Relaxed structures from a DFT study of amorphous Zr2Si; melt-quenched

They can include metastable forms, forms that only their symmetry keeps from distorting, and reference structures, such as a clean host or a free molecule. Many lattices were held, and may come from another functional. Learned potentials proposed many of the starting structures, and made any amorphous part.

A cell of the glass (47 Si and 94 Zr atoms), relaxed in PBEsol with its volume free:
141
Lattice="14.028 0 0 0 14.028 0 0 0 14.028" pbc="T T T"
Si 10.136 12.593 -0.001
Zr 12.017 0.74 0.087
Zr 12.213 7.688 0.353
Zr 5.642 7.795 0.354
Zr 7.255 12.361 0.358
Zr 8.814 6.854 0.481
Zr 1.036 13.43 0.495
Zr 9.319 2.918 0.748
Si 7.667 9.554 0.734
Zr 1.929 4.151 0.827
Zr 0.767 9.767 0.908
Zr 6.535 1.492 0.961
Zr 6.718 4.719 1.004
Si 10.867 5.117 1.215
Zr 4.492 13.342 1.206
Si 9.058 0.213 1.381
Si 0.028 2.216 1.561
Si 4.417 3.379 1.618
Si 4.32 5.892 1.728
Si 9.921 8.881 1.72
Zr 1.897 7.085 1.891
Zr 13.464 5.153 2.18
Zr 5.76 10.589 2.26
Zr 9.12 11.41 2.329
Zr 11.55 13.149 2.419
Zr 2.661 1.517 2.462
Si 14.021 11.807 2.525
Zr 11.642 2.463 2.673
Zr 12.047 10.037 2.722
Si 13.52 7.868 2.809
Zr 2.746 11.887 2.786
Si 7.568 3.157 2.921
Zr 7.564 8.087 3.049
Zr 11.026 7.008 3.365
Zr 4.383 8.202 3.39
Zr 6.768 13.217 3.408
Zr 0.191 0.287 3.492
Zr 9.426 4.738 3.566
Zr 9.105 1.245 3.82
Zr 3.146 4.773 3.831
Zr 5.397 2.202 3.995
Zr 1.186 9.631 3.996
Zr 0.357 3.177 4.138
Zr 6.345 5.552 4.067
Si 4.064 13.907 4.167
Si 11.985 4.591 4.372
Si 7.546 10.829 4.568
Si 11.774 0.423 4.676
Zr 9.758 9.372 4.698
Si 2.331 7.279 4.823
Zr 13.985 6.225 4.924
Zr 4.989 11.464 5.111
Zr 12.785 11.964 5.208
Si 8.658 6.814 5.303
Zr 9.592 12.675 5.438
Zr 2.715 1.988 5.535
Si 7.325 0.543 5.648
Zr 2.105 12.649 5.602
Si 4.47 6.68 5.735
Zr 12.576 8.644 5.675
Zr 10.889 2.64 5.806
Zr 7.763 3.344 5.799
Zr 6.603 8.596 6.08
Zr 3.383 9.463 6.231
Si 0.65 10.34 6.424
Si 13.208 3.969 6.477
Zr 1.91 4.865 6.488
Zr 13.953 1.209 6.625
Zr 4.976 4.085 6.574
Zr 10.933 5.748 6.612
Si 11.025 10.541 6.657
Zr 4.958 0.667 6.866
Si 8.571 10.517 6.957
Si 11.492 0.212 7.186
Zr 0.947 7.791 7.302
Si 0.202 12.489 7.399
Si 4.026 12.12 7.516
Zr 6.917 12.486 7.479
Zr 8.96 1.119 7.645
Zr 7.557 5.765 7.643
Zr 9.763 8.297 7.791
Si 9.37 3.807 8.064
Zr 2.195 0.011 8.343
Zr 4.038 7.433 8.361
Zr 12.948 10.32 8.504
Zr 10.211 12.222 8.485
Zr 11.816 2.699 8.566
Zr 3.026 2.975 8.674
Si 12.457 7.597 8.668
Zr 2.031 10.736 8.728
Si 6.764 7.954 8.817
Zr 13.642 5.051 8.869
Zr 5.254 10.104 8.865
Zr 6.603 2.811 9.022
Si 2.147 5.655 9.033
Si 0.474 2.108 9.309
Zr 13.251 13.577 9.484
Si 4.577 0.917 9.645
Zr 10.428 5.987 9.709
Si 10.669 0.5 9.838
Zr 8.437 10.278 9.826
Zr 5.295 5.191 10.014
Zr 7.931 0.145 10.051
Zr 1.065 8.161 10.172
Si 6.472 12.002 10.215
Zr 3.902 12.412 10.324
Si 7.979 4.875 10.353
Zr 9.66 2.785 10.672
Zr 11.489 9.329 10.806
Si 12.006 4.25 10.977
Si 3.028 6.308 11.08
Zr 8.13 7.629 11.081
Si 3.294 9.856 11.077
Zr 1.95 0.753 11.184
Si 4.25 2.838 11.153
Zr 5.106 7.892 11.324
Zr 12.659 1.728 11.391
Zr 1.343 4.117 11.504
Zr 12.984 6.629 11.536
Zr 10.981 12.401 11.45
Zr 1.102 11.306 11.715
Si 8.241 12.173 11.886
Zr 5.701 14.006 12.148
Zr 6.88 3.072 12.227
Si 10.448 7.47 12.32
Si 13.503 13.351 12.251
Zr 6.201 10.379 12.369
Zr 9.702 4.963 12.545
Si 13.654 9.176 12.466
Si 6.771 5.873 12.555
Zr 8.947 0.727 12.719
Zr 2.043 7.938 12.914
Si 3.158 13.05 12.876
Zr 4.253 5.02 13.103
Zr 9.608 10.01 13.072
Si 0.717 2.048 13.267
Zr 3.494 1.839 13.552
Zr 12.671 3.824 13.635
Si 0.348 5.952 13.73
Zr 3.6 10.547 13.906
Zr 12.509 11.325 13.929

A cell of the glass (47 Si and 94 Zr atoms), relaxed in PBEsol with its volume free:
141
Lattice="14.0325 0 0 0 14.0325 0 0 0 14.0325" pbc="T T T"
Zr 9.692 1.07 0.079
Si 7.239 11.765 0.084
Si 5.856 9.841 0.349
Si 11.191 10.078 0.563
Zr 2.171 4.482 0.795
Zr 3.176 9.534 0.781
Zr 13.944 10.596 1.004
Zr 5.907 13.994 0.963
Si 2.951 12.311 1.137
Si 12.338 1.404 1.161
Zr 11.217 3.976 1.187
Si 5.971 4.958 1.234
Si 8.942 6.935 1.157
Zr 0.698 7.597 1.213
Si 13.505 5.312 1.271
Zr 11.645 12.725 1.277
Zr 8.566 9.692 1.42
Zr 11.552 7.385 1.554
Zr 6.354 7.589 1.678
Zr 8.45 4.276 1.789
Si 1.992 2.022 1.898
Zr 0.515 13.713 1.902
Si 7.741 1.625 2.008
Zr 4.878 2.66 2.031
Zr 8.688 12.949 2.046
Zr 3.797 6.264 2.415
Zr 5.581 11.41 2.602
Zr 13.668 3.181 2.826
Zr 10.372 1.486 3.008
Si 1.235 5.613 3.109
Zr 3.512 0.188 3.228
Si 4.389 8.855 3.226
Si 13.857 9.066 3.256
Zr 11.234 9.814 3.307
Zr 2.429 10.871 3.349
Zr 8.902 7.421 3.821
Si 6.888 9.284 3.819
Si 10.824 12.598 3.784
Zr 6.38 4.905 3.932
Si 1.012 1.31 4.027
Zr 2.757 3.431 4.027
Zr 6.55 0.07 4.073
Zr 12.867 6.606 4.051
Zr 13.648 11.631 4.115
Zr 10.515 4.583 4.287
Zr 8.511 11.25 4.459
Zr 8.009 2.674 4.59
Zr 2.151 8.04 4.583
Si 5.2 2.42 4.776
Zr 12.601 0.259 4.902
Si 4.389 12.516 5.088
Si 3.858 5.517 5.229
Zr 5.876 7.255 5.232
Si 10.725 2.207 5.567
Zr 13.413 3.068 5.597
Si 10.923 8.102 5.655
Zr 4.652 9.892 5.746
Zr 1.792 13.51 5.692
Zr 9.38 13.971 5.732
Zr 1.079 5.633 5.858
Zr 11.368 11.035 5.875
Zr 13.61 8.958 5.984
Si 1.904 10.678 5.963
Zr 9.014 6.036 6.639
Zr 8.157 9.13 6.56
Zr 6.712 12.246 6.61
Zr 4.432 0.711 6.869
Si 7.099 1.023 6.865
Zr 5.852 4.031 7.044
Si 11.21 4.093 6.965
Zr 2.752 3.659 7.078
Si 13.816 0.784 7.186
Zr 12.513 6.345 7.345
Si 9.275 11.642 7.252
Si 11.566 13.246 7.273
Zr 8.791 2.99 7.422
Zr 3.914 6.977 7.48
Zr 13.981 11.93 7.464
Si 6.665 6.804 7.88
Zr 3.893 11.954 7.896
Zr 11.417 1.607 8.206
Zr 13.792 3.555 8.205
Zr 10.988 9.235 8.239
Zr 2.142 9.431 8.291
Si 13.629 8.422 8.611
Zr 1.809 0.967 8.793
Zr 1.385 6.316 8.777
Zr 5.517 9.315 8.755
Si 10.37 6.643 8.868
Zr 8.819 13.962 8.868
Si 4.072 2.372 9.042
Si 6.166 13.415 8.992
Zr 8.02 11.085 9.429
Zr 8.049 4.985 9.505
Zr 11.085 12.063 9.629
Si 1.796 12.287 9.641
Si 1.952 3.671 9.707
Zr 11.165 4.281 9.747
Zr 4.252 4.983 9.734
Zr 8.409 8.082 9.749
Zr 6.52 2.008 9.868
Si 9.277 2.453 9.912
Zr 13.462 13.775 9.947
Zr 13.836 10.585 10.046
Si 3.274 7.655 10.196
Si 13.471 5.403 10.285
Si 5.519 11.518 10.421
Zr 3.911 13.805 10.506
Zr 6.005 6.949 10.587
Zr 12.056 7.768 10.673
Si 10.069 9.898 10.928
Zr 3.26 10.384 10.887
Zr 13.709 2.716 11.001
Zr 10.862 0.674 11.255
Si 9.873 6.16 11.301
Si 6.333 4.237 11.418
Si 1.441 0.7 11.654
Zr 7.221 13.156 11.734
Si 8.325 1.422 11.822
Zr 3.483 2.749 11.763
Zr 1.697 5.481 11.846
Zr 7.161 9.873 12.018
Zr 1.136 8.624 12.06
Zr 12.355 10.882 12.257
Zr 9.403 3.762 12.393
Si 5.26 0.75 12.501
Zr 4.64 8.263 12.589
Zr 1.528 12.008 12.615
Zr 12.426 5.494 12.769
Si 11.804 2.613 12.938
Zr 9.687 11.796 12.886
Zr 7.543 6.121 12.994
Zr 10.025 8.218 13.003
Zr 13.174 13.96 12.993
Zr 4.589 5.29 13.1
Zr 4.661 11.953 13.066
Si 12.785 8.376 13.366
Zr 6.706 2.719 13.612
Zr 2.938 0.641 13.884
Zr 0.313 2.692 13.863
Si 2.744 7.003 13.874

A cell of the glass (47 Si and 94 Zr atoms), relaxed in PBEsol with its volume free:
141
Lattice="14.0107 0 0 0 14.0107 0 0 0 14.0107" pbc="T T T"
Si 5.093 4.228 0.2
Zr 12.754 5.263 0.165
Zr 2.675 5.581 0.174
Zr 8.354 0.455 0.371
Si 0.07 13.594 0.403
Si 10.872 7.301 0.45
Zr 2.498 8.72 0.611
Zr 13.068 8.953 0.625
Zr 10.026 2.834 0.825
Si 3.039 3 0.876
Zr 9.917 9.817 0.921
Zr 7.13 11.784 1.034
Zr 1.369 11.364 1.25
Zr 7.512 4.521 1.261
Zr 5.589 1.796 1.492
Si 10.054 5.359 1.473
Si 0.629 6.904 1.479
Zr 5.59 6.952 1.465
Zr 12.737 1.611 1.56
Si 1.265 1.655 1.793
Si 7.344 9.187 1.877
Zr 12.142 12.075 1.9
Si 9.467 12.566 2.094
Zr 4.365 12.734 2.115
Zr 0.812 4.273 2.368
Si 8.023 2.146 2.563
Zr 4.354 9.788 2.57
Zr 4.457 4.426 2.831
Zr 12.14 6.603 2.827
Zr 10.345 0.913 3.038
Si 12.052 3.732 2.961
Zr 9.036 7.364 2.998
Si 11.725 9.445 3.096
Zr 2.982 6.973 3.234
Zr 1.229 13.387 3.156
Zr 3.477 1.553 3.302
Zr 0.681 9.01 3.385
Si 6.312 11.225 3.641
Si 6.909 5.6 3.693
Zr 9.06 10.606 3.833
Zr 7.43 13.674 3.806
Si 12.675 13.901 3.893
Zr 9.536 4.086 3.997
Si 0.465 6.425 4.117
Si 2.364 11.116 4.111
Zr 6.378 8.305 4.242
Zr 0.313 1.984 4.372
Zr 6.588 3.055 4.617
Zr 13.235 11.313 4.635
Zr 2.217 4.413 5.03
Si 10.574 6.326 5.046
Zr 4.413 12.754 5.067
Si 8.893 1.422 5.436
Zr 12.972 4.66 5.373
Zr 10.591 12.996 5.388
Si 2.389 0.422 5.451
Zr 11.513 1.955 5.582
Zr 12.474 8.187 5.631
Zr 4.785 5.927 5.661
Zr 3.709 9.228 5.813
Zr 8.97 8.646 5.885
Zr 4.063 2.468 6.145
Si 0.852 9.668 6.074
Si 10.964 10.409 6.057
Zr 8 5.819 6.197
Zr 6.673 10.756 6.292
Zr 1.52 7.009 6.49
Si 8.166 12.989 6.547
Zr 1.652 12.239 6.745
Si 10.621 4.403 6.767
Si 6.322 7.972 6.849
Zr 6.551 1.054 6.924
Si 6.071 4.011 7.145
Si 12.856 0.078 7.178
Zr 1.18 1.998 7.157
Si 10.208 6.881 7.335
Si 4.209 11.315 7.441
Si 0.801 4.607 7.501
Zr 12.895 11.181 7.701
Zr 8.576 3.083 7.798
Zr 4.003 -0.001 7.86
Zr 12.633 5.984 8.004
Si 3.806 7.214 8.015
Zr 10.071 0.403 8.094
Si 13.753 8.453 8.068
Zr 3.399 4.55 8.157
Zr 9.48 11.382 8.312
Zr 12.353 2.75 8.448
Zr 2.181 9.509 8.457
Zr 11.153 8.846 8.633
Zr 8.276 8.377 8.762
Zr 5.254 9.328 8.93
Zr 6.493 5.992 8.996
Zr 6.547 12.259 8.961
Zr 0.871 0.316 9.246
Si 3.138 2 9.336
Si 0.841 11.736 9.422
Zr 10.087 5.406 9.514
Zr 1.194 6.588 9.557
Zr 5.592 3.04 9.66
Zr 7.618 0.934 9.83
Zr 0.992 3.363 9.965
Zr 3.432 12.002 9.951
Zr 12.331 13.247 10.181
Si 12.714 7.209 10.327
Si 8.04 3.802 10.528
Si 11.075 10.741 10.506
Zr 13.63 9.735 10.585
Zr 3.749 6.299 10.716
Zr 10.239 2.209 10.93
Zr 4.703 0.375 11.053
Si 12.993 1.788 11.051
Zr 12.672 4.651 11.118
Si 8.547 6.993 11.124
Zr 9.733 13.079 11.057
Si 5.503 10.777 11.191
Zr 6.146 8.118 11.317
Zr 3.073 9.371 11.443
Si 2.085 1.176 11.481
Zr 8.574 10.146 11.62
Zr 3.598 3.28 12.045
Si 1.317 5.017 11.968
Zr 10.953 8.145 11.978
Zr 7.111 12.701 12.038
Zr 0.956 12.788 11.982
Zr 6.345 5.365 12.197
Zr 0.61 7.524 12.427
Zr 6.731 2.359 12.609
Zr 9.699 4.923 12.663
Si 0.925 10.218 12.918
Zr 12.199 11.296 12.928
Si 11.938 2.937 13.04
Si 4.285 7.421 13.086
Zr 11.664 0.228 13.18
Zr 0.652 2.608 13.271
Zr 3.874 11.675 13.292
Zr 5.852 9.582 13.649
Si 9.577 12.126 13.575
Zr 8.201 7.424 13.819
Si 5.555 13.828 13.782
Zr 2.853 0.382 14.001

A cell of the glass (70 Si and 140 Zr atoms), relaxed in PBEsol with the lattice free:
210
Lattice="-13.1205 -6.5583 5.2667 -6.5616 13.1204 -5.2652 -3.2782 -9.84 -13.1652" pbc="T T T"
Si -9.839 3.28 -17.114
Zr -8.804 -1.035 -15.797
Zr -10.876 1.037 -15.797
Si -9.84 -3.279 -14.482
Si -13.119 0.001 -14.481
Si -9.84 3.28 -14.481
Zr -4.314 -7.596 -13.164
Zr -15.363 -5.522 -13.165
Zr -8.803 -5.523 -13.166
Zr -18.644 -4.313 -13.163
Zr -12.084 -4.314 -13.164
Zr -5.524 -4.315 -13.164
Zr -20.717 -2.242 -13.164
Zr -14.156 -2.243 -13.164
Zr -7.596 -2.244 -13.165
Zr -17.436 -1.035 -13.164
Zr -10.875 -1.036 -13.164
Zr -15.364 1.038 -13.165
Zr -8.803 1.037 -13.165
Zr -12.085 2.246 -13.163
Si -9.838 -9.84 -11.848
Si -19.68 -6.558 -11.848
Si -13.12 -6.559 -11.848
Si -6.559 -6.56 -11.849
Si -16.399 -3.279 -11.848
Si -9.839 -3.28 -11.848
Si -13.121 0.001 -11.848
Si -6.56 0 -11.849
Si -9.84 3.28 -11.848
Zr -10.875 -12.083 -10.532
Zr -14.155 -10.875 -10.531
Zr -7.594 -10.876 -10.531
Zr -18.643 -8.802 -10.532
Zr -12.083 -8.802 -10.533
Zr -5.522 -8.803 -10.533
Zr -15.364 -7.593 -10.531
Zr -8.804 -7.594 -10.531
Zr -17.436 -5.523 -10.531
Zr -10.876 -5.523 -10.531
Zr -4.315 -5.524 -10.532
Zr -20.716 -4.314 -10.53
Zr -14.155 -4.315 -10.531
Zr -7.595 -4.316 -10.531
Zr -18.644 -2.242 -10.532
Zr -12.083 -2.243 -10.532
Zr -5.523 -2.243 -10.533
Zr -15.365 -1.034 -10.53
Zr -8.804 -1.034 -10.531
Zr -17.437 1.037 -10.531
Zr -10.877 1.036 -10.531
Zr -14.156 2.245 -10.53
Zr -7.596 2.244 -10.531
Zr -12.084 4.317 -10.532
Zr -8.805 5.525 -10.531
Si -13.118 -13.119 -9.215
Si -16.4 -9.838 -9.215
Si -9.839 -9.839 -9.216
Si -19.679 -6.559 -9.215
Si -13.119 -6.559 -9.215
Si -6.558 -6.56 -9.216
Si -16.401 -3.279 -9.215
Si -9.84 -3.279 -9.215
Si -19.68 0.001 -9.214
Si -13.12 0 -9.215
Si -6.559 0 -9.215
Si -16.401 3.281 -9.215
Si -9.841 3.281 -9.215
Si -6.56 6.56 -9.215
Zr -15.363 -12.082 -7.899
Zr -12.084 -10.874 -7.898
Zr -14.156 -8.803 -7.898
Zr -7.595 -8.804 -7.899
Zr -17.435 -7.595 -7.898
Zr -10.875 -7.595 -7.898
Zr -4.314 -7.596 -7.898
Zr -15.364 -5.522 -7.899
Zr -8.803 -5.523 -7.9
Zr -2.243 -5.524 -7.9
Zr -18.645 -4.313 -7.897
Zr -12.084 -4.314 -7.898
Zr -5.524 -4.315 -7.898
Zr -20.717 -2.242 -7.898
Zr -14.157 -2.243 -7.898
Zr -7.596 -2.244 -7.898
Zr -17.436 -1.035 -7.897
Zr -10.876 -1.036 -7.898
Zr -4.315 -1.036 -7.898
Zr -15.364 1.038 -7.899
Zr -8.804 1.037 -7.899
Zr -18.646 2.247 -7.897
Zr -12.085 2.246 -7.898
Zr -5.525 2.245 -7.898
Zr -14.157 4.317 -7.898
Zr -7.597 4.316 -7.898
Zr -10.876 5.525 -7.898
Zr -8.805 7.597 -7.899
Si -13.119 -13.119 -6.583
Si -16.399 -9.839 -6.582
Si -9.838 -9.839 -6.582
Si -13.12 -6.559 -6.582
Si -6.56 -6.56 -6.583
Si -16.4 -3.279 -6.582
Si -9.839 -3.28 -6.582
Si -3.279 -3.28 -6.582
Si -19.681 0.002 -6.582
Si -13.121 0.001 -6.582
Si -6.56 0 -6.583
Si -16.4 3.281 -6.582
Si -9.84 3.28 -6.582
Si -13.122 6.561 -6.582
Si -6.561 6.56 -6.582
Si -9.841 9.84 -6.582
Zr -15.364 -14.153 -5.265
Zr -14.155 -10.875 -5.265
Zr -12.083 -8.803 -5.266
Zr -15.364 -7.593 -5.265
Zr -8.804 -7.594 -5.265
Zr -17.437 -5.522 -5.265
Zr -10.876 -5.523 -5.265
Zr -4.316 -5.524 -5.266
Zr -14.156 -4.315 -5.265
Zr -7.595 -4.316 -5.265
Zr -18.644 -2.242 -5.266
Zr -12.084 -2.243 -5.266
Zr -5.523 -2.243 -5.267
Zr -15.365 -1.034 -5.264
Zr -8.805 -1.034 -5.265
Zr -2.244 -1.035 -5.265
Zr -17.437 1.037 -5.265
Zr -10.877 1.037 -5.265
Zr -4.316 1.036 -5.265
Zr -20.717 2.246 -5.264
Zr -14.156 2.245 -5.264
Zr -7.596 2.244 -5.265
Zr -18.645 4.318 -5.266
Zr -12.085 4.317 -5.266
Zr -5.524 4.317 -5.266
Zr -15.366 5.526 -5.264
Zr -8.806 5.526 -5.265
Zr -10.878 7.597 -5.265
Zr -7.597 8.804 -5.265
Si -16.4 -9.839 -3.949
Si -13.119 -6.559 -3.949
Si -6.559 -6.56 -3.949
Si -16.401 -3.278 -3.949
Si -9.84 -3.279 -3.949
Si -3.28 -3.28 -3.95
Si -13.12 0.001 -3.949
Si -6.56 0 -3.949
Si -16.402 3.281 -3.949
Si -9.841 3.281 -3.949
Si -3.281 3.28 -3.95
Si -13.121 6.561 -3.949
Si -6.56 6.56 -3.949
Si -9.842 9.841 -3.949
Zr -14.156 -8.803 -2.632
Zr -10.875 -7.595 -2.632
Zr -15.364 -5.522 -2.633
Zr -8.803 -5.523 -2.634
Zr -12.085 -4.314 -2.632
Zr -5.524 -4.315 -2.632
Zr -14.157 -2.243 -2.632
Zr -7.596 -2.243 -2.632
Zr -1.036 -2.244 -2.633
Zr -17.436 -1.034 -2.631
Zr -10.876 -1.035 -2.632
Zr -4.316 -1.036 -2.632
Zr -15.365 1.038 -2.633
Zr -8.804 1.037 -2.633
Zr -2.244 1.037 -2.634
Zr -18.646 2.247 -2.631
Zr -12.085 2.246 -2.632
Zr -5.525 2.246 -2.632
Zr -14.158 4.317 -2.632
Zr -7.597 4.317 -2.632
Zr -17.437 5.525 -2.631
Zr -10.877 5.525 -2.631
Zr -4.316 5.524 -2.632
Zr -15.365 7.598 -2.633
Zr -8.805 7.597 -2.633
Zr -12.086 8.806 -2.631
Si -13.12 -6.559 -1.316
Si -16.4 -3.279 -1.316
Si -9.839 -3.279 -1.316
Si -13.121 0.001 -1.316
Si -6.561 0.001 -1.317
Si -16.401 3.281 -1.316
Si -9.84 3.281 -1.316
Si -3.28 3.28 -1.316
Si -13.122 6.561 -1.316
Zr -10.876 -5.523 0.001
Zr -14.156 -4.315 0.001
Zr -7.596 -4.316 0.001
Zr -12.084 -2.242 0
Zr -5.524 -2.243 0
Zr -15.365 -1.033 0.001
Zr -8.805 -1.034 0.001
Zr -2.245 -1.035 0.001
Zr -17.438 1.038 0.001
Zr -10.877 1.037 0.001
Zr -4.317 1.036 0
Zr -14.157 2.245 0.002
Zr -7.596 2.245 0.001
Zr -18.645 4.318 0
Si -13.119 -6.559 1.317
Si -9.841 -3.279 1.317
Si -13.12 0.001 1.317
Zr -12.085 -4.314 2.634
Zr -14.157 -2.242 2.634
Si -13.121 -6.559 3.95
